Relaxed structures: C2/m HgCdO2(100) on P4/ncc Sr3SiO5(101)

4 cells of HgCdO2(100) on 1 of Sr3SiO5(101), with [010] along [010]; the film is strained by −0.4% and −1.0% in the plane and +1.5% along its normal. The learned potential PET-MAD placed the film on the substrate, for up to three pairs of terminations. DFT then relaxed up to 6 Å on each side of the interface, with the rest of the substrate held and the rest of the film rigid, and the same atoms of each slab alone.

The interface (32 Cd, 32 Hg, 134 O, 14 Si and 42 Sr atoms), relaxed in r2SCAN+rVV10:
254
Lattice="6.9025 0 0 0 12.8065 0 0 0 56" pbc="T T F"
O 4.913 7.38 6.742
O 0.039 10.204 6.658
O 1.435 1.945 6.85
Sr 4.877 10.963 7.142
O 6.032 0.419 7.435
Sr 1.24 4.508 7.388
O 2.392 6.673 7.403
Sr 0.262 8.153 7.511
O 6.032 3.084 7.65
Si 3.61 7.797 7.614
O 3.035 9.324 7.624
Si 0.074 1.722 7.722
Sr 1.332 11.625 7.817
Sr 3.732 1.694 7.858
Sr 4.837 5.219 8.123
O 3.433 12.399 8.825
O 2.819 3.827 9.069
O 0.006 5.536 9.179
O 4.115 7.47 9.158
O 0.599 1.483 9.268
O 5.654 10.284 9.459
O 0.731 8.526 10.126
Sr 2.15 6.468 10.184
Sr 5.641 12.787 10.179
Sr 3.366 9.832 10.341
O 4.463 2.217 10.397
Si 6.835 9.906 10.51
O 0.984 11.162 10.472
Si 3.455 3.498 10.555
Sr 6.849 3.432 10.655
Sr 2.138 0.495 10.918
O 4.251 4.858 10.959
Sr 5.6 7.003 10.958
O 2.375 3.058 11.703
O 3.451 7.875 11.858
O 6.178 9.651 11.999
O 4.176 12.027 12.021
O 0 0.997 12.162
O 1.076 5.813 12.317
Sr 4.731 1.924 13.088
O 6.178 3.948 13.093
Sr 1.28 8.327 13.088
Sr 3.451 5.429 13.423
O 2.375 10.541 13.389
Si 0 5.366 13.463
O 5.826 6.595 13.538
Sr 0 11.706 13.504
Si 3.451 11.769 13.463
O 2.726 0.381 13.834
Sr 1.28 2.405 13.839
Sr 4.731 8.808 13.839
O 4.527 11.322 14.61
O 3.451 3.332 14.765
O 0.725 5.108 14.906
O 2.726 7.484 14.928
O 0 9.26 15.069
O 5.826 1.27 15.224
Sr 5.623 3.784 15.995
Sr 2.172 10.187 15.995
O 0.725 12.211 16
Sr 3.451 0.886 16.33
O 4.527 5.997 16.296
Si 0 0.823 16.37
O 1.076 2.051 16.445
Sr 0 7.163 16.411
Si 3.451 7.226 16.37
Sr 2.172 4.265 16.746
O 4.176 8.644 16.741
Sr 5.623 10.668 16.746
O 2.375 6.779 17.517
O 3.451 11.595 17.672
O 6.178 0.565 17.813
O 4.176 2.941 17.835
O 0 4.717 17.976
O 1.076 9.534 18.131
Sr 4.731 5.644 18.902
O 6.178 7.668 18.907
Sr 1.28 12.048 18.902
O 2.375 1.454 19.203
Sr 3.451 9.15 19.237
Sr 0 2.62 19.318
Si 3.451 2.683 19.277
Si 0 9.086 19.277
O 5.826 10.315 19.352
O 2.726 4.101 19.648
Sr 1.28 6.125 19.653
Sr 4.731 12.528 19.653
O 4.527 2.236 20.424
O 3.451 7.052 20.579
O 0.725 8.828 20.72
O 2.726 11.204 20.742
O 0.008 0.211 20.815
O 5.795 4.969 21.174
O 0.807 3.191 21.714
Sr 2.148 1.111 21.767
Sr 5.612 7.51 21.81
Sr 3.385 4.556 22.113
Si 0.046 4.524 22.243
O 4.459 9.666 22.178
Si 3.463 10.957 22.184
Sr 6.894 10.929 22.265
O 1.05 5.817 22.366
Sr 5.663 1.589 22.533
Sr 2.241 8.043 22.543
O 4.28 12.342 22.475
O 2.37 10.673 23.365
O 4.204 6.437 23.54
O 3.406 2.454 23.59
O 0.786 0.626 23.694
O 6.402 4.151 23.754
O 0.002 8.471 23.795
O 6.453 11.323 24.761
Sr 0.212 6.414 24.885
Sr 4.886 9.379 24.942
Sr 3.361 12.804 24.856
Si 6.884 0.057 25.019
Sr 1.387 2.848 24.989
Si 3.521 6.369 25.026
O 2.589 7.703 25.116
O 5.607 1.063 25.196
O 2.557 5.047 25.181
Sr 4.737 3.405 25.395
Sr 1.436 9.824 25.55
O 4.76 6.319 26.11
O 1.123 0.192 26.18
O 3.773 11.034 26.285
O 3.043 2.617 27.09
O 6.68 3.03 27.067
O 6.197 9.012 27.099
O 2.522 8.988 27.723
Hg 5.912 10.927 27.81
Hg 2.803 4.422 28.006
Cd 4.318 7.674 28.025
Cd 0.909 1.262 28.098
Hg 6.414 4.699 28.085
Cd 4.364 1.239 28.164
Hg 2.662 10.917 28.344
Cd 0.851 7.83 28.376
O 5.998 12.757 28.719
O 2.567 6.232 28.797
O 2.642 0.039 28.924
O 6.089 6.467 28.902
O 0.904 2.015 30.239
O 4.423 2.027 30.285
O 4.385 8.382 30.267
O 0.912 8.4 30.513
Cd 6.1 0.619 30.999
Hg 0.917 3.84 31.013
Hg 4.399 3.853 31.033
Cd 2.667 7.023 31.017
Hg 4.386 10.224 31.009
Cd 2.66 0.667 31.055
Cd 6.073 7.042 31.093
Hg 0.929 10.283 31.105
O 0.933 5.663 31.783
O 4.361 5.676 31.792
O 0.915 12.143 31.775
O 4.394 12.065 31.77
O 2.655 1.361 33.192
O 6.106 1.361 33.192
O 2.655 7.764 33.192
O 6.106 7.764 33.192
Hg 2.652 3.159 33.973
Hg 6.104 3.159 33.973
Cd 0.927 6.362 33.972
Cd 4.378 6.362 33.972
Hg 2.652 9.562 33.973
Hg 6.104 9.562 33.973
Cd 0.927 12.766 33.972
Cd 4.378 12.766 33.972
O 2.65 4.96 34.749
O 6.101 4.96 34.749
O 2.65 11.363 34.749
O 6.101 11.363 34.749
O 0.93 0.616 36.15
O 4.381 0.616 36.15
O 0.93 7.019 36.15
O 4.381 7.019 36.15
Hg 0.927 2.414 36.93
Hg 4.378 2.414 36.93
Cd 2.653 5.618 36.929
Cd 6.104 5.618 36.929
Hg 0.927 8.818 36.93
Hg 4.378 8.818 36.93
Cd 2.653 12.021 36.929
Cd 6.104 12.021 36.929
O 0.924 4.216 37.706
O 4.375 4.216 37.706
O 0.924 10.619 37.706
O 4.375 10.619 37.706
O 2.655 6.275 39.107
O 6.106 6.275 39.107
O 2.655 12.678 39.107
O 6.106 12.678 39.107
Hg 2.652 1.67 39.887
Hg 6.104 1.67 39.887
Cd 0.927 4.873 39.886
Cd 4.378 4.873 39.886
Hg 2.652 8.073 39.887
Hg 6.104 8.073 39.887
Cd 0.927 11.277 39.886
Cd 4.378 11.277 39.886
O 2.65 3.471 40.663
O 6.101 3.471 40.663
O 2.65 9.874 40.663
O 6.101 9.874 40.663
O 0.93 5.531 42.064
O 4.381 5.531 42.064
O 0.93 11.934 42.064
O 4.381 11.934 42.064
Hg 0.927 0.926 42.844
Hg 4.378 0.926 42.844
Cd 2.653 4.129 42.843
Cd 6.104 4.129 42.843
Hg 0.927 7.329 42.844
Hg 4.378 7.329 42.844
Cd 2.653 10.532 42.843
Cd 6.104 10.532 42.843
O 0.924 2.727 43.62
O 4.375 2.727 43.62
O 0.924 9.13 43.62
O 4.375 9.13 43.62
O 2.656 4.764 45.057
O 6.107 4.764 45.057
O 2.656 11.167 45.057
O 6.107 11.167 45.057
Hg 2.656 0.212 45.719
Hg 6.107 0.212 45.719
Hg 2.656 6.615 45.719
Hg 6.107 6.615 45.719
Cd 0.929 3.422 45.806
Cd 4.38 3.422 45.806
Cd 0.929 9.825 45.806
Cd 4.38 9.825 45.806
O 2.654 2.051 46.397
O 6.105 2.051 46.397
O 2.654 8.454 46.397
O 6.105 8.454 46.397
O 0.934 3.918 48.117
O 4.386 3.918 48.117
O 0.934 10.321 48.117
O 4.386 10.321 48.117
Cd 2.659 2.48 48.622
Cd 6.11 2.48 48.622
Cd 2.659 8.883 48.622
Cd 6.11 8.883 48.622
Hg 0.934 5.803 48.712
Hg 4.386 5.803 48.712
Hg 0.934 12.206 48.712
Hg 4.386 12.206 48.712
O 0.933 1.268 49.298
O 4.384 1.268 49.298
O 0.933 7.672 49.298
O 4.384 7.672 49.298

The strained slab of C2/m HgCdO2(100) alone (32 Cd, 32 Hg and 64 O atoms), relaxed in r2SCAN+rVV10:
128
Lattice="6.9025 0 0 0 12.8065 0 0 0 35.84" pbc="T T F"
O 2.683 2.737 7.014
O 6.134 2.737 7.014
O 2.683 9.141 7.014
O 6.134 9.141 7.014
Hg 2.683 4.603 7.624
Hg 6.134 4.603 7.624
Hg 2.683 11.006 7.624
Hg 6.134 11.006 7.624
Cd 0.957 1.53 7.704
Cd 4.408 1.53 7.704
Cd 0.957 7.934 7.704
Cd 4.408 7.934 7.704
O 2.683 0.095 8.216
O 6.134 0.095 8.216
O 2.683 6.498 8.216
O 6.134 6.498 8.216
O 0.957 1.968 9.925
O 4.408 1.968 9.925
O 0.957 8.371 9.925
O 4.408 8.371 9.925
Cd 2.682 0.602 10.528
Cd 6.134 0.602 10.528
Cd 2.682 7.005 10.528
Cd 6.134 7.005 10.528
Hg 0.957 3.81 10.614
Hg 4.408 3.81 10.614
Hg 0.957 10.214 10.615
Hg 4.408 10.214 10.615
O 0.957 5.67 11.275
O 4.408 5.67 11.275
O 0.957 12.073 11.275
O 4.408 12.073 11.275
O 2.684 1.302 12.708
O 6.136 1.302 12.708
O 2.684 7.705 12.708
O 6.136 7.705 12.708
Hg 2.681 3.1 13.489
Hg 6.133 3.1 13.489
Cd 0.956 6.304 13.488
Cd 4.407 6.304 13.488
Hg 2.681 9.504 13.489
Hg 6.133 9.504 13.489
Cd 0.956 12.707 13.488
Cd 4.407 12.707 13.488
O 2.679 4.901 14.265
O 6.13 4.901 14.265
O 2.679 11.305 14.265
O 6.13 11.305 14.265
O 0.959 0.558 15.665
O 4.41 0.558 15.665
O 0.959 6.961 15.665
O 4.41 6.961 15.665
Hg 0.956 2.356 16.446
Hg 4.407 2.356 16.446
Cd 2.682 5.559 16.445
Cd 6.133 5.559 16.445
Hg 0.956 8.759 16.446
Hg 4.407 8.759 16.446
Cd 2.682 11.963 16.445
Cd 6.133 11.963 16.445
O 0.953 4.157 17.222
O 4.404 4.157 17.222
O 0.953 10.56 17.222
O 4.404 10.56 17.222
O 2.684 6.216 18.623
O 6.136 6.216 18.623
O 2.684 12.62 18.623
O 6.136 12.62 18.623
Hg 2.681 1.612 19.403
Hg 6.133 1.612 19.403
Cd 0.956 4.815 19.402
Cd 4.407 4.815 19.402
Hg 2.681 8.015 19.403
Hg 6.133 8.015 19.403
Cd 0.956 11.218 19.402
Cd 4.407 11.218 19.402
O 2.679 3.413 20.179
O 6.13 3.413 20.179
O 2.679 9.816 20.179
O 6.13 9.816 20.179
O 0.959 5.472 21.58
O 4.41 5.472 21.58
O 0.959 11.875 21.58
O 4.41 11.875 21.58
Hg 0.956 0.867 22.36
Hg 4.407 0.867 22.36
Cd 2.682 4.071 22.359
Cd 6.133 4.071 22.359
Hg 0.956 7.27 22.36
Hg 4.407 7.27 22.36
Cd 2.682 10.474 22.359
Cd 6.133 10.474 22.359
O 0.953 2.668 23.136
O 4.404 2.668 23.136
O 0.953 9.071 23.136
O 4.404 9.071 23.136
O 2.685 4.706 24.573
O 6.136 4.706 24.573
O 2.685 11.109 24.573
O 6.136 11.109 24.573
Hg 2.685 0.154 25.235
Hg 6.136 0.154 25.235
Hg 2.685 6.557 25.235
Hg 6.136 6.557 25.235
Cd 0.958 3.363 25.322
Cd 4.409 3.363 25.322
Cd 0.958 9.766 25.322
Cd 4.409 9.766 25.322
O 2.683 1.993 25.913
O 6.134 1.993 25.913
O 2.683 8.396 25.913
O 6.134 8.396 25.913
O 0.964 3.859 27.633
O 4.415 3.859 27.633
O 0.964 10.263 27.633
O 4.415 10.263 27.633
Cd 2.688 2.421 28.138
Cd 6.139 2.421 28.138
Cd 2.688 8.824 28.138
Cd 6.139 8.824 28.138
Hg 0.963 5.744 28.228
Hg 4.415 5.744 28.228
Hg 0.963 12.147 28.228
Hg 4.415 12.147 28.228
O 0.962 1.21 28.814
O 4.413 1.21 28.814
O 0.962 7.613 28.814
O 4.413 7.613 28.814

The interface (32 Cd, 32 Hg, 134 O, 14 Si and 42 Sr atoms), relaxed in r2SCAN+rVV10:
254
Lattice="6.9025 0 0 0 12.8065 0 0 0 56" pbc="T T F"
O 3.534 3.871 6.59
O 4.79 8.494 6.83
O 1.488 1.2 6.961
Sr 1.462 4.569 7.115
O 2.409 6.963 7.421
Sr 4.686 11.008 7.463
O 5.939 0.323 7.581
Sr 3.76 1.854 7.659
Si 0.165 1.524 7.825
O 6.424 3.02 7.806
Si 3.482 8.158 7.753
Sr 4.738 5.146 7.997
Sr 0.108 8.036 8.02
O 2.616 9.567 7.959
Sr 1.379 11.719 8.23
O 6.867 5.875 9.062
O 3.454 12.253 9.067
O 4.155 7.676 9.185
O 2.54 3.96 9.315
O 0.629 1.247 9.395
O 5.985 10.261 9.382
Sr 2.205 6.45 10.248
Sr 5.593 0.062 10.3
O 4.439 2.294 10.38
O 0.827 8.516 10.386
Sr 0.039 3.459 10.514
Si 3.406 3.544 10.632
Sr 3.406 9.89 10.613
Si 0.044 9.915 10.678
O 1.066 11.172 10.763
O 4.243 4.891 11.035
Sr 5.581 6.952 11.04
Sr 2.171 0.564 11.093
O 2.375 3.058 11.805
O 3.451 7.875 11.959
O 6.178 9.651 12.101
O 4.176 12.027 12.122
O 0 0.997 12.263
O 1.076 5.813 12.418
Sr 4.731 1.924 13.189
O 6.178 3.948 13.195
Sr 1.28 8.327 13.189
Sr 3.451 5.429 13.524
O 2.375 10.541 13.491
Si 0 5.366 13.565
O 5.826 6.595 13.639
Sr 0 11.706 13.605
Si 3.451 11.769 13.565
O 2.726 0.381 13.935
Sr 1.28 2.405 13.94
Sr 4.731 8.808 13.94
O 4.527 11.322 14.711
O 3.451 3.332 14.867
O 0.725 5.108 15.008
O 2.726 7.484 15.029
O 0 9.26 15.17
O 5.826 1.27 15.325
Sr 5.623 3.784 16.096
Sr 2.172 10.187 16.096
O 0.725 12.211 16.102
Sr 3.451 0.886 16.431
O 4.527 5.997 16.398
Si 0 0.823 16.472
O 1.076 2.051 16.546
Sr 0 7.163 16.512
Si 3.451 7.226 16.472
Sr 2.172 4.265 16.848
O 4.176 8.644 16.842
Sr 5.623 10.668 16.848
O 2.375 6.779 17.619
O 3.451 11.595 17.773
O 6.178 0.565 17.914
O 4.176 2.941 17.936
O 0 4.717 18.077
O 1.076 9.534 18.232
Sr 4.731 5.644 19.003
O 6.178 7.668 19.009
Sr 1.28 12.048 19.003
O 2.375 1.454 19.305
Sr 3.451 9.15 19.338
Sr 0 2.62 19.419
Si 3.451 2.683 19.379
Si 0 9.086 19.379
O 5.826 10.315 19.453
O 2.726 4.101 19.749
Sr 1.28 6.125 19.755
Sr 4.731 12.528 19.755
O 4.527 2.236 20.526
O 3.451 7.052 20.681
O 0.725 8.828 20.822
O 2.726 11.204 20.843
O 0.005 0.185 20.924
O 5.888 4.994 21.122
Sr 5.617 7.53 21.822
Sr 2.146 1.079 21.852
O 0.802 3.126 21.855
O 4.479 9.669 22.205
Si 0.027 4.49 22.274
Sr 3.515 4.547 22.342
Si 3.482 10.945 22.278
Sr 6.851 10.901 22.351
O 1.071 5.733 22.503
Sr 2.203 8 22.619
O 4.279 12.34 22.567
Sr 5.692 1.561 22.659
O 2.48 10.633 23.546
O 4.214 6.758 23.603
O 3.427 2.235 23.737
O 6.133 4.118 23.66
O 0.835 0.435 23.845
O 6.86 8.567 23.8
Sr 3.373 0.102 24.885
Sr 0.036 6.316 24.928
O 6.165 11.274 24.883
Sr 1.395 3.001 25.002
O 3.018 4.863 24.966
Si 3.51 6.402 25.046
Sr 4.845 9.181 24.95
O 2.289 7.47 25.197
Si 6.88 12.721 25.154
O 5.714 1.036 25.353
Sr 1.273 9.713 25.51
Sr 4.865 3.332 25.664
O 4.697 6.672 26.134
O 1.115 12.551 26.331
O 0.411 4.633 26.514
O 3.328 9.474 27.043
O 2.731 2.488 27.106
O 6.502 8.981 27.203
O 5.951 2.538 27.811
Hg 2.421 4.446 27.834
Cd 0.823 1.206 28.144
Cd 4.322 7.645 28.108
Hg 6.249 10.768 28.13
Hg 2.981 11.085 28.126
Cd 0.831 7.519 28.277
Cd 4.271 1.351 28.433
Hg 6.039 4.451 28.47
O 2.543 6.305 28.753
O 5.961 12.573 28.915
O 2.593 0.003 29.003
O 5.985 6.383 29.024
O 4.293 8.386 30.279
O 0.89 1.933 30.362
O 0.913 8.37 30.37
O 4.316 1.95 30.572
Cd 6.067 0.572 31.109
Hg 0.892 3.779 31.093
Cd 2.609 6.978 31.062
Cd 6.039 7.034 31.143
Hg 0.899 10.201 31.115
Hg 4.311 10.2 31.079
Cd 2.582 0.588 31.178
Hg 4.324 3.83 31.175
O 0.893 5.626 31.837
O 4.305 5.688 31.859
O 0.865 12.025 31.874
O 4.337 12.013 31.873
O 2.604 1.316 33.272
O 6.055 1.316 33.272
O 2.604 7.719 33.272
O 6.055 7.719 33.272
Hg 2.601 3.114 34.053
Hg 6.052 3.114 34.053
Cd 0.876 6.318 34.052
Cd 4.327 6.318 34.052
Hg 2.601 9.518 34.053
Hg 6.052 9.518 34.053
Cd 0.876 12.721 34.052
Cd 4.327 12.721 34.052
O 2.598 4.915 34.829
O 6.049 4.915 34.829
O 2.598 11.319 34.829
O 6.049 11.319 34.829
O 0.878 0.571 36.229
O 4.33 0.571 36.229
O 0.878 6.975 36.229
O 4.33 6.975 36.229
Hg 0.875 2.37 37.01
Hg 4.326 2.37 37.01
Cd 2.601 5.573 37.009
Cd 6.053 5.573 37.009
Hg 0.875 8.773 37.01
Hg 4.326 8.773 37.01
Cd 2.601 11.977 37.009
Cd 6.053 11.977 37.009
O 0.872 4.171 37.786
O 4.324 4.171 37.786
O 0.872 10.574 37.786
O 4.324 10.574 37.786
O 2.604 6.23 39.187
O 6.055 6.23 39.187
O 2.604 12.633 39.187
O 6.055 12.633 39.187
Hg 2.601 1.625 39.967
Hg 6.052 1.625 39.967
Cd 0.876 4.829 39.966
Cd 4.327 4.829 39.966
Hg 2.601 8.029 39.967
Hg 6.052 8.029 39.967
Cd 0.876 11.232 39.966
Cd 4.327 11.232 39.966
O 2.598 3.426 40.743
O 6.049 3.426 40.743
O 2.598 9.83 40.743
O 6.049 9.83 40.743
O 0.878 5.486 42.144
O 4.33 5.486 42.144
O 0.878 11.889 42.144
O 4.33 11.889 42.144
Hg 0.875 0.881 42.924
Hg 4.326 0.881 42.924
Cd 2.601 4.084 42.923
Cd 6.053 4.084 42.923
Hg 0.875 7.284 42.924
Hg 4.326 7.284 42.924
Cd 2.601 10.488 42.923
Cd 6.053 10.488 42.923
O 0.872 2.682 43.7
O 4.324 2.682 43.7
O 0.872 9.085 43.7
O 4.324 9.085 43.7
O 2.604 4.72 45.137
O 6.056 4.72 45.137
O 2.604 11.123 45.137
O 6.056 11.123 45.137
Hg 2.605 0.167 45.798
Hg 6.056 0.167 45.798
Hg 2.605 6.571 45.798
Hg 6.056 6.571 45.798
Cd 0.877 3.377 45.886
Cd 4.329 3.377 45.886
Cd 0.877 9.78 45.886
Cd 4.329 9.78 45.886
O 2.603 2.006 46.477
O 6.054 2.006 46.477
O 2.603 8.41 46.477
O 6.054 8.41 46.477
O 0.883 3.873 48.197
O 4.334 3.873 48.197
O 0.883 10.276 48.197
O 4.334 10.276 48.197
Cd 2.607 2.435 48.702
Cd 6.059 2.435 48.702
Cd 2.607 8.838 48.702
Cd 6.059 8.838 48.702
Hg 0.883 5.758 48.792
Hg 4.334 5.758 48.792
Hg 0.883 12.161 48.792
Hg 4.334 12.161 48.792
O 0.881 1.224 49.378
O 4.332 1.224 49.378
O 0.881 7.627 49.378
O 4.332 7.627 49.378
